Relaxed crystal structures

Ag3Cd2Al3O8 (P-4), relaxed in r2SCAN:
{"group": "P-4", "cell": {"a": 5, "c": 8.619}, "sites": [["Al", "1a", 0, 0, 0], ["Ag", "1c", 0.5, 0.5, 0], ["Cd", "1b", 0, 0, 0.5], ["Cd", "1d", 0.5, 0.5, 0.5], ["Al", "2g", 0, 0.5, 0.233], ["Ag", "2g", 0, 0.5, 0.7626], ["O", "4h", 0.1495, 0.2542, 0.1141], ["O", "4h", 0.2052, 0.6954, 0.356]]}

AgAlO3 (Pmma), relaxed in r2SCAN:
{"group": "Pmma", "cell": {"a": 8.241, "b": 3.052, "c": 4.973}, "sites": [["Ag", "2c", 0, 0, 0.5], ["Al", "2f", 0.25, 0.5, 0.051], ["O", "2e", 0.25, 0, 0.8896], ["O", "4j", 0.0752, 0.5, 0.2698]]}
